Relaxed crystal structures

KMn2PTe (I4mm), relaxed in r2SCAN+rVV10:
{"group": "I4mm", "cell": {"a": 4.162, "c": 14.303}, "sites": [["K", "2a", 0, 0, 0.963], ["Mn", "4b", 0, 0.5, 0.2433], ["P", "2a", 0, 0, 0.3312], ["Te", "2a", 0, 0, 0.6186]]}

NaMn2AsTe (I4mm), relaxed in r2SCAN+rVV10:
{"group": "I4mm", "cell": {"a": 4.146, "c": 14.029}, "sites": [["Na", "2a", 0, 0, 0.96], ["Mn", "4b", 0, 0.5, 0.2528], ["As", "2a", 0, 0, 0.3555], ["Te", "2a", 0, 0, 0.6261]]}
